Relaxed structures from a DFT study of an N vacancy near the interface of pseudomorphic Al0.25Ga0.75N on GaN(0001)

They can include metastable forms and reference structures, such as a clean host or a free molecule. Learned potentials proposed many of the starting structures, and made any amorphous part.

A periodic cell (Al20Ga140N159, charge -1), relaxed in r2SCAN:
319
Lattice="12.7344 0 0 0 11.0283 0 0 0 25.7721" pbc="T T T"
N 3.171 1.811 0.666
N 6.351 1.824 0.717
N 9.53 1.833 0.675
N 12.717 1.829 0.714
N 1.569 4.579 0.703
N 4.756 4.554 0.68
N 7.934 4.596 0.721
N 11.119 4.584 0.717
N 6.334 7.333 0.654
N 9.513 7.342 0.725
N 12.702 7.343 0.662
N 3.139 7.352 0.679
N 1.575 10.096 0.711
N 4.768 10.086 0.721
N 7.933 10.088 0.728
N 11.122 10.101 0.716
Ga 1.58 0.907 1.344
Ga 11.117 0.917 1.349
Ga 3.162 3.646 1.331
Ga 1.557 6.423 1.329
Ga 4.73 6.405 1.279
Ga 11.116 6.428 1.347
Ga 12.716 9.174 1.344
Ga 4.76 0.897 1.357
Ga 7.945 0.906 1.353
Ga 6.35 3.664 1.355
Ga 9.521 3.669 1.359
Ga 12.712 3.667 1.354
Ga 7.904 6.437 1.38
Ga 6.347 9.14 1.383
Ga 3.17 9.178 1.352
Ga 9.532 9.18 1.365
N 4.648 6.355 3.177
N 1.576 0.901 3.295
N 4.773 0.883 3.313
N 7.947 0.904 3.3
N 11.122 0.923 3.301
N 3.145 3.625 3.28
N 6.355 3.666 3.301
N 9.513 3.685 3.313
N 12.706 3.667 3.301
N 1.536 6.415 3.277
N 11.105 6.431 3.295
N 7.882 6.457 3.338
N 6.358 9.109 3.343
N 3.179 9.18 3.298
N 9.544 9.189 3.306
N 12.722 9.181 3.296
Ga 3.177 1.801 3.943
Ga 6.361 1.829 3.944
Ga 9.529 1.845 3.95
Ga 12.724 1.83 3.937
Ga 1.573 4.579 3.925
Ga 4.734 4.557 3.901
Ga 11.118 4.596 3.941
Ga 3.136 7.329 3.899
Ga 12.701 7.343 3.94
Ga 1.589 10.092 3.937
Ga 11.134 10.11 3.94
Ga 7.923 4.631 3.977
Ga 9.509 7.352 3.95
Ga 4.797 10.061 3.975
Ga 7.942 10.086 3.954
Ga 6.175 7.234 4.069
N 0.017 1.843 5.891
N 3.211 1.793 5.895
N 6.385 1.858 5.896
N 9.557 1.903 5.901
N 4.749 4.547 5.852
N 1.592 4.58 5.88
N 11.146 4.611 5.894
N 7.925 4.744 5.931
N 3.149 7.35 5.851
N 0.014 7.356 5.891
N 9.62 7.392 5.888
N 4.895 10.016 5.93
N 1.629 10.103 5.89
N 11.185 10.143 5.893
N 8.033 10.174 5.891
Ga 4.866 6.473 6.254
Ga 1.606 0.908 6.525
Ga 4.827 0.867 6.526
Ga 7.978 0.953 6.532
Ga 11.146 0.953 6.526
Ga 3.187 3.651 6.514
Ga 6.37 3.718 6.516
Ga 12.732 3.68 6.523
Ga 9.518 3.759 6.531
Ga 1.604 6.423 6.515
Ga 11.159 6.446 6.531
Ga 0.03 9.195 6.521
Ga 3.238 9.172 6.514
Ga 9.596 9.222 6.527
Ga 7.908 6.721 6.599
Ga 6.594 9.025 6.603
N 4.838 6.466 8.348
N 1.607 0.927 8.483
N 4.793 0.929 8.482
N 7.98 0.941 8.492
N 11.158 0.935 8.484
N 0.012 3.686 8.483
N 3.199 3.687 8.471
N 6.386 3.688 8.479
N 9.566 3.695 8.487
N 1.618 6.438 8.472
N 11.17 6.447 8.491
N 0.023 9.2 8.48
N 3.208 9.201 8.476
N 9.579 9.209 8.495
N 8.002 6.442 8.56
N 6.395 9.23 8.564
Ga 0.018 1.847 9.114
Ga 3.205 1.85 9.104
Ga 6.381 1.853 9.112
Ga 9.568 1.86 9.114
Ga 1.611 4.604 9.106
Ga 4.797 4.64 9.055
Ga 7.976 4.61 9.12
Ga 11.156 4.611 9.118
Ga 3.24 7.349 9.055
Ga 0.031 7.362 9.11
Ga 6.392 7.37 9.113
Ga 9.584 7.371 9.139
Ga 1.617 10.113 9.109
Ga 4.797 10.124 9.119
Ga 7.99 10.136 9.14
Ga 11.169 10.125 9.117
N 4.786 4.616 11.038
N 3.209 7.353 11.038
N 0.016 1.845 11.075
N 3.198 1.849 11.063
N 6.379 1.846 11.075
N 9.568 1.851 11.073
N 1.607 4.604 11.067
N 7.975 4.6 11.087
N 11.155 4.607 11.079
N 0.021 7.362 11.068
N 6.378 7.36 11.08
N 9.576 7.366 11.097
N 1.607 10.118 11.071
N 4.787 10.124 11.085
N 7.982 10.127 11.098
N 11.166 10.123 11.079
Ga 1.611 0.928 11.703
Ga 4.786 0.93 11.708
Ga 7.974 0.937 11.714
Ga 11.156 0.931 11.71
Ga 0.016 3.685 11.696
Ga 3.203 3.688 11.69
Ga 6.373 3.69 11.686
Ga 9.564 3.685 11.713
Ga 1.616 6.444 11.692
Ga 4.791 6.442 11.703
Ga 7.973 6.443 11.703
Ga 11.166 6.444 11.714
Ga 0.019 9.198 11.707
Ga 3.2 9.19 11.686
Ga 6.381 9.2 11.702
Ga 9.572 9.205 11.711
N 0.01 3.682 13.647
N 6.371 3.684 13.643
N 3.192 9.191 13.641
N 1.633 0.942 13.669
N 4.752 0.944 13.673
N 7.998 0.948 13.678
N 11.121 0.944 13.675
N 3.194 3.647 13.66
N 9.561 3.647 13.677
N 1.573 6.457 13.661
N 4.814 6.456 13.669
N 7.939 6.457 13.673
N 11.187 6.456 13.677
N 0.01 9.16 13.672
N 6.377 9.162 13.672
N 9.563 9.199 13.66
Ga 0.01 1.844 14.283
Al 3.192 1.846 14.267
Ga 6.374 1.847 14.283
Al 9.56 1.845 14.276
Ga 1.603 4.601 14.277
Ga 4.782 4.601 14.282
Ga 7.965 4.601 14.28
Ga 11.153 4.6 14.286
Al 0.013 7.357 14.27
Ga 3.193 7.356 14.282
Al 6.376 7.358 14.267
Ga 9.56 7.357 14.285
Ga 1.603 10.113 14.28
Ga 4.783 10.113 14.278
Ga 7.967 10.117 14.284
Ga 11.154 10.116 14.289
N 3.186 1.842 16.164
N 9.555 1.84 16.171
N 0.004 1.876 16.243
N 6.37 1.877 16.243
N 1.564 4.579 16.238
N 4.809 4.579 16.242
N 7.93 4.579 16.242
N 11.177 4.579 16.245
N 0.005 7.354 16.167
N 3.187 7.39 16.242
N 6.37 7.354 16.166
N 9.555 7.39 16.245
N 1.627 10.094 16.241
N 4.746 10.093 16.24
N 7.993 10.094 16.244
N 11.116 10.094 16.247
Ga 1.601 0.924 16.843
Ga 4.771 0.924 16.842
Ga 7.967 0.925 16.846
Ga 11.14 0.925 16.848
Al 0.003 3.678 16.84
Ga 3.185 3.671 16.844
Al 6.369 3.678 16.841
Ga 9.553 3.671 16.846
Ga 1.589 6.438 16.844
Ga 4.784 6.439 16.843
Ga 7.955 6.438 16.844
Ga 11.152 6.439 16.845
Ga 0.004 9.185 16.846
Al 3.186 9.192 16.839
Ga 6.369 9.185 16.843
Al 9.553 9.192 16.842
N 6.364 3.674 18.733
N 12.73 3.674 18.733
N 3.18 9.189 18.732
N 9.547 9.189 18.734
N 1.621 0.936 18.801
N 4.739 0.936 18.8
N 7.989 0.936 18.804
N 11.106 0.937 18.806
N 3.18 3.635 18.802
N 9.547 3.636 18.804
N 1.554 6.45 18.802
N 4.805 6.45 18.802
N 7.922 6.45 18.802
N 11.171 6.45 18.803
N 6.364 9.15 18.802
N 12.73 9.15 18.803
Al 3.18 1.834 19.405
Ga 6.363 1.841 19.409
Al 9.546 1.836 19.41
Ga 12.73 1.842 19.409
Ga 1.581 4.589 19.407
Ga 4.777 4.589 19.407
Ga 7.949 4.59 19.408
Ga 11.144 4.59 19.409
Ga 3.179 7.357 19.407
Al 6.363 7.35 19.406
Ga 9.546 7.357 19.409
Al 12.729 7.35 19.407
Ga 1.593 10.104 19.407
Ga 4.766 10.104 19.406
Ga 7.961 10.104 19.41
Ga 11.132 10.104 19.411
N 3.175 1.829 21.293
N 9.54 1.833 21.299
N 6.357 7.346 21.293
N 12.721 7.347 21.294
N 6.359 1.868 21.365
N 12.724 1.87 21.366
N 1.547 4.568 21.362
N 4.799 4.568 21.363
N 7.917 4.571 21.364
N 11.164 4.571 21.366
N 3.172 7.385 21.363
N 9.54 7.386 21.366
N 1.614 10.085 21.363
N 4.734 10.084 21.362
N 7.983 10.085 21.367
N 11.098 10.085 21.369
Ga 1.588 0.917 21.973
Ga 4.76 0.915 21.974
Ga 7.956 0.915 21.979
Ga 11.125 0.917 21.977
Ga 3.171 3.659 21.967
Al 6.36 3.668 21.971
Ga 9.539 3.663 21.977
Al 12.721 3.67 21.974
Ga 1.571 6.43 21.967
Ga 4.771 6.43 21.968
Ga 7.942 6.431 21.973
Ga 11.135 6.432 21.976
Al 3.174 9.187 21.969
Ga 6.357 9.177 21.973
Al 9.539 9.184 21.979
Ga 12.723 9.177 21.974
N 1.61 0.929 23.926
N 4.729 0.926 23.928
N 7.98 0.926 23.934
N 11.091 0.932 23.931
N 3.163 3.619 23.918
N 9.532 3.628 23.931
N 6.359 3.662 23.859
N 12.714 3.667 23.863
N 1.532 6.442 23.917
N 4.79 6.441 23.92
N 7.906 6.444 23.924
N 11.154 6.445 23.93
N 6.353 9.139 23.924
N 12.718 9.142 23.927
N 3.17 9.188 23.857
N 9.533 9.18 23.871
Al 3.17 1.822 24.543
Ga 6.353 1.831 24.541
Ga 12.719 1.833 24.538
Ga 1.571 4.581 24.528
Ga 4.763 4.571 24.516
Ga 7.937 4.589 24.544
Ga 11.127 4.584 24.54
Al 6.348 7.341 24.539
Ga 9.526 7.346 24.547
Al 12.712 7.343 24.541
Ga 3.157 7.352 24.515
Ga 1.581 10.097 24.535
Ga 4.762 10.094 24.543
Ga 7.943 10.093 24.55
Ga 11.121 10.099 24.54
Al 9.534 1.831 24.551

A periodic cell (Al20Ga140N159, charge -1), relaxed in r2SCAN:
319
Lattice="12.7344 0 0 0 11.0283 0 0 0 25.7721" pbc="T T T"
N -0.001 1.859 0.715
N 3.177 1.868 0.662
N 6.366 1.866 0.701
N 9.556 1.868 0.662
N 1.588 4.618 0.72
N 4.779 4.63 0.724
N 7.954 4.63 0.723
N 11.145 4.618 0.72
N -0.001 7.367 0.679
N 3.192 7.368 0.723
N 6.367 7.387 0.654
N 9.541 7.368 0.722
N 1.591 10.125 0.713
N 4.75 10.143 0.677
N 7.982 10.144 0.677
N 11.142 10.126 0.713
Ga 1.598 0.94 1.344
Ga 4.766 0.95 1.329
Ga 11.134 0.94 1.344
Ga 7.967 0.95 1.329
Ga 3.185 3.698 1.348
Ga 9.547 3.698 1.347
Ga -0.001 9.201 1.349
Ga 6.366 9.241 1.277
Ga -0.001 3.696 1.361
Ga 6.366 3.7 1.358
Ga 1.594 6.458 1.362
Ga 4.804 6.476 1.382
Ga 7.929 6.475 1.379
Ga 11.139 6.458 1.362
Ga 3.184 9.206 1.353
Ga 9.549 9.206 1.353
N 6.367 9.337 3.174
N 1.593 0.932 3.297
N 11.139 0.932 3.297
N 4.76 0.969 3.275
N 7.972 0.97 3.275
N -0.001 3.691 3.31
N 3.185 3.707 3.296
N 6.366 3.696 3.298
N 9.547 3.707 3.295
N 1.605 6.457 3.318
N 4.833 6.488 3.341
N 7.903 6.486 3.338
N 11.129 6.457 3.318
N -0.001 9.198 3.299
N 3.184 9.198 3.299
N 9.549 9.198 3.298
Ga -0.001 1.845 3.939
Ga 3.179 1.867 3.94
Ga 6.366 1.858 3.926
Ga 9.553 1.868 3.94
Ga 1.595 4.612 3.945
Ga 4.787 4.63 3.949
Ga 7.945 4.63 3.947
Ga 11.137 4.613 3.944
Ga 1.595 10.114 3.938
Ga 11.137 10.114 3.938
Ga 4.767 10.157 3.899
Ga 7.967 10.158 3.9
Ga 0 7.361 3.954
Ga 3.226 7.36 3.977
Ga 9.508 7.36 3.977
Ga 6.371 7.577 4.065
N -0.001 1.822 5.893
N 3.168 1.821 5.891
N 6.366 1.808 5.878
N 9.565 1.826 5.891
N 4.76 4.514 5.886
N 7.968 4.518 5.885
N 1.59 4.586 5.897
N 11.142 4.587 5.897
N 3.305 7.299 5.931
N 9.426 7.299 5.931
N 12.733 7.326 5.906
N 1.596 10.075 5.891
N 4.749 10.133 5.852
N 7.987 10.138 5.852
N 11.137 10.076 5.891
Ga 6.37 9.082 6.25
Ga 1.591 0.89 6.521
Ga 4.773 0.906 6.516
Ga 7.961 0.909 6.517
Ga 11.14 0.891 6.521
Ga 6.365 3.633 6.522
Ga 3.173 3.654 6.531
Ga 9.557 3.659 6.53
Ga 12.733 3.669 6.529
Ga 1.643 6.423 6.53
Ga 11.089 6.425 6.53
Ga -0.001 9.167 6.527
Ga 3.214 9.153 6.515
Ga 9.519 9.154 6.514
Ga 5.031 6.328 6.606
Ga 7.695 6.332 6.602
N 6.366 9.117 8.347
N 1.588 0.894 8.479
N 4.776 0.89 8.475
N 7.955 0.89 8.475
N 11.143 0.895 8.479
N 3.178 3.645 8.491
N 6.365 3.644 8.491
N 9.552 3.646 8.49
N 12.732 3.656 8.488
N 1.589 6.411 8.486
N 11.141 6.412 8.486
N 3.18 9.164 8.477
N 9.551 9.164 8.477
N 12.733 9.169 8.484
N 4.753 6.389 8.566
N 7.976 6.391 8.562
Ga 3.184 1.805 9.111
Ga 6.366 1.806 9.112
Ga 9.548 1.806 9.11
Ga 12.733 1.815 9.112
Ga 1.594 4.575 9.118
Ga 4.77 4.555 9.14
Ga 7.96 4.557 9.138
Ga 11.137 4.575 9.118
Ga 3.179 7.327 9.121
Ga 6.364 7.321 9.112
Ga 9.551 7.327 9.119
Ga 12.732 7.329 9.107
Ga 1.594 10.085 9.11
Ga 4.802 10.059 9.056
Ga 7.93 10.059 9.056
Ga 11.137 10.086 9.109
N 4.785 10.084 11.039
N 7.947 10.084 11.039
N 3.182 1.814 11.069
N 6.366 1.811 11.073
N 9.55 1.815 11.069
N 12.733 1.818 11.073
N 1.593 4.578 11.079
N 4.772 4.565 11.098
N 7.959 4.566 11.096
N 11.138 4.578 11.079
N 3.175 7.334 11.087
N 6.365 7.337 11.079
N 9.556 7.334 11.085
N 12.733 7.332 11.068
N 1.589 10.092 11.072
N 11.143 10.092 11.072
Ga 1.591 0.9 11.706
Ga 4.774 0.889 11.694
Ga 7.958 0.889 11.694
Ga 11.14 0.9 11.706
Ga 3.18 3.65 11.714
Ga 6.366 3.647 11.71
Ga 9.551 3.65 11.714
Ga 12.733 3.659 11.698
Ga 1.587 6.418 11.712
Ga 4.774 6.415 11.702
Ga 7.957 6.416 11.702
Ga 11.143 6.418 11.711
Ga 3.189 9.175 11.686
Ga 6.366 9.17 11.703
Ga 9.542 9.175 11.686
Ga 12.733 9.169 11.704
N 12.733 3.663 13.649
N 3.184 9.181 13.642
N 9.547 9.181 13.642
N 1.62 0.924 13.671
N 4.742 0.921 13.664
N 7.989 0.921 13.663
N 11.111 0.924 13.671
N 3.179 3.625 13.677
N 9.552 3.625 13.677
N 6.366 3.659 13.658
N 1.558 6.438 13.676
N 4.804 6.438 13.672
N 7.927 6.438 13.672
N 11.173 6.438 13.676
N 6.366 9.144 13.67
N 12.733 9.142 13.669
Al 3.183 1.823 14.27
Ga 6.366 1.821 14.281
Al 9.549 1.823 14.27
Ga 12.733 1.826 14.284
Ga 1.589 4.583 14.286
Ga 4.773 4.583 14.284
Ga 7.958 4.583 14.284
Ga 11.142 4.583 14.286
Ga 3.183 7.342 14.279
Al 6.366 7.34 14.267
Ga 9.548 7.342 14.279
Al 12.733 7.341 14.273
Ga 1.591 10.097 14.28
Ga 4.774 10.097 14.283
Ga 7.957 10.097 14.283
Ga 11.14 10.097 14.28
N 3.183 1.831 16.167
N 9.549 1.831 16.167
N -0.001 1.869 16.243
N 6.366 1.866 16.242
N 1.559 4.572 16.245
N 4.804 4.572 16.243
N 7.928 4.572 16.243
N 11.173 4.572 16.245
N -0.001 7.347 16.169
N 6.366 7.347 16.165
N 3.182 7.384 16.241
N 9.55 7.384 16.241
N 1.621 10.086 16.241
N 4.743 10.086 16.242
N 7.989 10.086 16.242
N 11.11 10.086 16.241
Ga 1.597 0.917 16.845
Ga 4.768 0.917 16.845
Ga 7.964 0.917 16.845
Ga 11.135 0.917 16.844
Ga 3.182 3.664 16.845
Al 6.366 3.671 16.838
Ga 9.549 3.664 16.845
Al 12.733 3.672 16.844
Ga 1.585 6.432 16.845
Ga 4.78 6.433 16.843
Ga 7.952 6.432 16.843
Ga 11.147 6.433 16.845
Al 3.182 9.185 16.84
Ga 6.366 9.178 16.843
Al 9.55 9.186 16.84
Ga 12.733 9.179 16.844
N 6.366 3.679 18.731
N 12.733 3.678 18.736
N 3.181 9.192 18.732
N 9.55 9.192 18.732
N 1.623 0.94 18.802
N 4.74 0.941 18.803
N 7.992 0.941 18.803
N 11.109 0.94 18.802
N 3.182 3.64 18.803
N 9.55 3.64 18.803
N 1.557 6.454 18.803
N 4.807 6.455 18.801
N 7.925 6.454 18.801
N 11.175 6.454 18.803
N 6.366 9.154 18.802
N 12.733 9.153 18.802
Ga -0.001 1.847 19.41
Al 3.181 1.842 19.407
Ga 6.366 1.849 19.407
Al 9.551 1.842 19.407
Ga 1.585 4.595 19.411
Ga 4.78 4.595 19.407
Ga 7.952 4.594 19.407
Ga 11.147 4.595 19.411
Al -0.001 7.355 19.409
Ga 3.182 7.361 19.407
Al 6.366 7.355 19.405
Ga 9.55 7.361 19.407
Ga 1.596 10.109 19.408
Ga 4.768 10.108 19.407
Ga 7.964 10.109 19.407
Ga 11.136 10.108 19.408
N 3.18 1.85 21.294
N 9.553 1.85 21.294
N -0.001 7.361 21.297
N 6.366 7.361 21.293
N -0.001 1.886 21.367
N 6.366 1.889 21.362
N 1.557 4.586 21.368
N 4.807 4.586 21.364
N 7.925 4.586 21.364
N 11.175 4.586 21.368
N 3.181 7.398 21.363
N 9.551 7.398 21.363
N 1.622 10.1 21.364
N 4.739 10.1 21.363
N 7.993 10.1 21.363
N 11.11 10.099 21.364
Ga 1.597 0.933 21.974
Ga 4.767 0.936 21.966
Ga 7.965 0.937 21.966
Ga 11.135 0.932 21.974
Al -0.001 3.687 21.977
Ga 3.183 3.681 21.976
Al 6.366 3.69 21.975
Ga 9.549 3.681 21.976
Ga 1.584 6.447 21.978
Ga 4.78 6.447 21.972
Ga 7.952 6.447 21.972
Ga 11.148 6.447 21.978
Ga -0.001 9.191 21.976
Al 3.18 9.198 21.97
Ga 6.366 9.193 21.968
Al 9.552 9.198 21.97
N 1.625 0.954 23.927
N 4.737 0.963 23.916
N 7.995 0.964 23.916
N 11.107 0.954 23.927
N -0.001 3.692 23.868
N 3.183 3.658 23.93
N 6.366 3.699 23.866
N 9.549 3.658 23.93
N 1.556 6.47 23.933
N 4.809 6.471 23.924
N 7.923 6.471 23.923
N 11.176 6.47 23.933
N -0.001 9.163 23.93
N 3.176 9.2 23.858
N 6.366 9.171 23.919
N 9.556 9.2 23.857
Ga -0.001 1.858 24.539
Al 3.181 1.859 24.541
Ga 6.366 1.863 24.527
Al 9.552 1.859 24.541
Ga 1.586 4.611 24.543
Ga 4.779 4.617 24.546
Ga 7.953 4.617 24.545
Ga 11.146 4.611 24.543
Ga 3.187 7.37 24.545
Al 6.366 7.371 24.538
Ga 9.546 7.37 24.544
Ga 1.595 10.121 24.537
Ga 4.761 10.13 24.514
Ga 7.971 10.13 24.514
Ga 11.138 10.121 24.537
Al -0.001 7.366 24.553

A periodic cell (Al20Ga140N159, net moment 1 μB), relaxed in r2SCAN:
319
Lattice="12.7344 0 0 0 11.0283 0 0 0 25.7721" pbc="T T T"
N 0.008 1.834 0.714
N 3.194 1.835 0.673
N 6.374 1.831 0.716
N 9.556 1.823 0.667
N 1.602 4.588 0.716
N 4.788 4.596 0.721
N 7.968 4.573 0.698
N 11.154 4.585 0.708
N 0.017 7.347 0.666
N 3.204 7.347 0.723
N 6.384 7.341 0.663
N 9.573 7.352 0.697
N 1.602 10.105 0.715
N 4.788 10.096 0.724
N 7.961 10.095 0.72
N 11.149 10.102 0.712
Ga 1.605 0.919 1.341
Ga 4.778 0.913 1.343
Ga 7.968 0.908 1.345
Ga 11.145 0.914 1.338
Ga 0.011 3.671 1.349
Ga 3.197 3.669 1.347
Ga 6.375 3.668 1.35
Ga 9.562 3.656 1.331
Ga 1.602 6.431 1.34
Ga 7.98 6.419 1.299
Ga 11.164 6.428 1.33
Ga 0.008 9.179 1.338
Ga 9.557 9.184 1.348
Ga 4.806 6.437 1.356
Ga 3.191 9.185 1.354
Ga 6.376 9.16 1.356
N 8.025 6.391 3.234
N 1.602 0.923 3.297
N 4.779 0.909 3.297
N 7.958 0.898 3.305
N 11.147 0.911 3.294
N 9.568 3.648 3.286
N 0.013 3.672 3.3
N 3.203 3.681 3.306
N 6.371 3.669 3.302
N 1.611 6.433 3.295
N 4.821 6.449 3.327
N 11.171 6.424 3.285
N 6.37 9.141 3.328
N 0.004 9.185 3.294
N 3.184 9.19 3.303
N 9.551 9.185 3.3
Ga 0.003 1.834 3.932
Ga 3.193 1.841 3.94
Ga 6.368 1.831 3.935
Ga 9.552 1.818 3.936
Ga 1.603 4.596 3.934
Ga 7.979 4.57 3.91
Ga 11.151 4.586 3.925
Ga 0.017 7.348 3.934
Ga 9.579 7.342 3.909
Ga 3.202 7.355 3.937
Ga 1.592 10.112 3.933
Ga 4.779 10.097 3.937
Ga 11.144 10.102 3.931
Ga 4.793 4.611 3.953
Ga 6.472 7.29 3.988
Ga 7.948 10.084 3.952
N 6.354 1.848 5.89
N 9.527 1.815 5.891
N 12.722 1.842 5.887
N 3.183 1.873 5.894
N 1.589 4.604 5.889
N 7.961 4.579 5.865
N 11.137 4.588 5.881
N 4.798 4.687 5.911
N 3.154 7.375 5.886
N 9.557 7.353 5.864
N 12.724 7.356 5.888
N 7.883 10.048 5.909
N 1.568 10.128 5.888
N 4.737 10.132 5.886
N 11.118 10.108 5.886
Ga 7.909 6.456 6.391
Ga 1.586 0.939 6.525
Ga 4.764 0.935 6.53
Ga 7.925 0.891 6.526
Ga 11.131 0.916 6.525
Ga 3.197 3.722 6.529
Ga 6.36 3.695 6.522
Ga 9.546 3.665 6.519
Ga 12.732 3.679 6.523
Ga 1.58 6.439 6.528
Ga 11.134 6.426 6.519
Ga 3.153 9.209 6.529
Ga 9.521 9.184 6.52
Ga 12.715 9.196 6.523
Ga 4.8 6.578 6.566
Ga 6.249 9.103 6.567
N 7.917 6.454 8.396
N 1.58 0.929 8.479
N 4.762 0.928 8.483
N 7.945 0.922 8.478
N 11.13 0.924 8.479
N 3.174 3.687 8.481
N 6.354 3.681 8.477
N 9.538 3.683 8.471
N 12.724 3.683 8.48
N 1.576 6.441 8.482
N 4.753 6.44 8.518
N 11.124 6.436 8.472
N 3.165 9.201 8.486
N 6.349 9.205 8.519
N 9.535 9.197 8.476
N 12.719 9.197 8.477
Ga 3.171 1.849 9.115
Ga 6.357 1.843 9.117
Ga 9.536 1.845 9.109
Ga 12.722 1.843 9.116
Ga 1.582 4.604 9.119
Ga 4.764 4.6 9.121
Ga 7.943 4.617 9.084
Ga 11.129 4.6 9.112
Ga 3.16 7.364 9.13
Ga 6.351 7.361 9.124
Ga 9.52 7.352 9.084
Ga 12.715 7.359 9.112
Ga 1.573 10.12 9.118
Ga 4.753 10.123 9.131
Ga 7.947 10.118 9.12
Ga 11.128 10.114 9.114
N 7.951 4.609 11.049
N 9.533 7.351 11.049
N 3.172 1.845 11.068
N 6.358 1.841 11.072
N 9.539 1.844 11.063
N 12.723 1.841 11.072
N 1.584 4.602 11.074
N 4.763 4.6 11.077
N 11.13 4.601 11.067
N 3.169 7.357 11.083
N 6.359 7.356 11.074
N 12.72 7.357 11.065
N 1.576 10.117 11.074
N 4.763 10.118 11.083
N 7.948 10.117 11.076
N 11.132 10.114 11.07
Ga 1.582 0.926 11.712
Ga 4.764 0.929 11.715
Ga 7.951 0.925 11.711
Ga 11.129 0.924 11.708
Ga 3.173 3.68 11.714
Ga 6.362 3.684 11.694
Ga 9.537 3.682 11.7
Ga 12.723 3.681 11.699
Ga 1.576 6.439 11.714
Ga 4.766 6.439 11.712
Ga 7.948 6.438 11.711
Ga 11.128 6.439 11.701
Ga 3.169 9.198 11.708
Ga 6.357 9.195 11.712
Ga 9.539 9.19 11.693
Ga 12.722 9.194 11.711
N 6.363 3.681 13.643
N 12.726 3.679 13.646
N 9.543 9.19 13.642
N 1.615 0.941 13.672
N 4.737 0.942 13.674
N 7.983 0.94 13.671
N 11.104 0.94 13.668
N 3.176 3.644 13.673
N 9.542 3.644 13.663
N 1.552 6.454 13.673
N 4.798 6.455 13.672
N 7.922 6.453 13.67
N 11.164 6.455 13.664
N 3.175 9.194 13.653
N 6.359 9.158 13.672
N 12.726 9.158 13.67
Al 3.177 1.841 14.277
Ga 6.362 1.843 14.287
Al 9.544 1.842 14.272
Ga 12.727 1.841 14.287
Ga 1.584 4.598 14.288
Ga 4.77 4.598 14.286
Ga 7.953 4.598 14.287
Ga 11.134 4.599 14.283
Ga 3.176 7.355 14.289
Al 6.361 7.355 14.274
Ga 9.544 7.355 14.287
Al 12.725 7.355 14.273
Ga 1.583 10.113 14.29
Ga 4.769 10.113 14.289
Ga 7.953 10.111 14.285
Ga 11.134 10.111 14.285
N 3.18 1.839 16.17
N 9.548 1.84 16.166
N 6.364 1.875 16.243
N 12.731 1.875 16.243
N 1.557 4.578 16.244
N 4.804 4.578 16.243
N 7.925 4.578 16.243
N 11.17 4.578 16.241
N 3.18 7.389 16.245
N 6.364 7.353 16.168
N 9.547 7.389 16.243
N 12.73 7.353 16.168
N 1.618 10.093 16.245
N 4.741 10.092 16.245
N 7.987 10.092 16.242
N 11.107 10.092 16.242
Ga 1.594 0.924 16.85
Ga 4.766 0.923 16.849
Ga 7.962 0.923 16.846
Ga 11.133 0.923 16.847
Ga 3.18 3.67 16.849
Al 6.364 3.677 16.844
Ga 9.548 3.67 16.847
Al 12.731 3.677 16.843
Ga 1.582 6.437 16.848
Ga 4.779 6.437 16.848
Ga 7.95 6.437 16.848
Ga 11.145 6.437 16.848
Al 3.18 9.191 16.845
Ga 6.364 9.184 16.848
Al 9.547 9.191 16.843
Ga 12.73 9.184 16.848
N 0 3.675 18.735
N 6.367 3.674 18.736
N 3.184 9.189 18.736
N 9.551 9.189 18.735
N 1.625 0.937 18.806
N 4.742 0.937 18.806
N 7.992 0.937 18.804
N 11.11 0.937 18.804
N 3.184 3.636 18.806
N 9.551 3.636 18.804
N 1.559 6.451 18.805
N 4.809 6.451 18.805
N 7.926 6.45 18.805
N 11.176 6.451 18.805
N 0 9.151 18.805
N 6.367 9.151 18.805
Ga 0.001 1.843 19.41
Al 3.185 1.837 19.411
Ga 6.368 1.843 19.41
Al 9.551 1.836 19.408
Ga 1.587 4.59 19.41
Ga 4.781 4.59 19.41
Ga 7.954 4.59 19.41
Ga 11.149 4.59 19.409
Al 0.002 7.351 19.409
Ga 3.184 7.358 19.411
Al 6.368 7.351 19.409
Ga 9.552 7.357 19.409
Ga 1.598 10.104 19.412
Ga 4.77 10.104 19.411
Ga 7.965 10.105 19.409
Ga 11.137 10.104 19.409
N 3.188 1.835 21.3
N 9.554 1.833 21.297
N 0.006 7.349 21.298
N 6.371 7.349 21.298
N 0.004 1.872 21.368
N 6.37 1.871 21.369
N 1.564 4.573 21.369
N 4.812 4.573 21.368
N 7.929 4.571 21.368
N 11.18 4.572 21.366
N 3.188 7.387 21.369
N 9.556 7.387 21.367
N 1.629 10.087 21.37
N 4.746 10.086 21.369
N 7.995 10.087 21.366
N 11.114 10.087 21.367
Ga 1.603 0.919 21.974
Ga 4.772 0.918 21.976
Ga 7.969 0.918 21.973
Ga 11.14 0.919 21.972
Al 0.005 3.672 21.973
Ga 3.188 3.665 21.975
Al 6.37 3.671 21.973
Ga 9.556 3.663 21.969
Ga 1.591 6.434 21.974
Ga 4.786 6.433 21.973
Ga 7.957 6.433 21.97
Ga 11.155 6.433 21.969
Ga 0.004 9.179 21.972
Al 3.188 9.186 21.977
Ga 6.371 9.179 21.972
Al 9.554 9.188 21.971
N 1.634 0.935 23.931
N 4.747 0.931 23.934
N 7.999 0.931 23.93
N 11.115 0.933 23.929
N 3.192 3.631 23.932
N 9.56 3.626 23.925
N 0.009 3.671 23.866
N 6.37 3.668 23.865
N 1.568 6.448 23.932
N 4.819 6.448 23.929
N 7.934 6.446 23.927
N 11.189 6.447 23.924
N 0.007 9.145 23.929
N 6.373 9.144 23.929
N 3.192 9.184 23.871
N 9.556 9.188 23.863
Ga 0.007 1.837 24.533
Al 3.191 1.834 24.545
Ga 6.373 1.835 24.535
Al 9.557 1.829 24.541
Ga 1.597 4.588 24.535
Ga 4.787 4.59 24.537
Ga 7.963 4.58 24.522
Ga 11.154 4.586 24.528
Al 0.011 7.347 24.54
Al 6.376 7.346 24.537
Ga 3.195 7.35 24.539
Ga 9.564 7.353 24.521
Ga 1.603 10.103 24.534
Ga 4.781 10.099 24.54
Ga 7.966 10.099 24.536
Ga 11.146 10.102 24.532
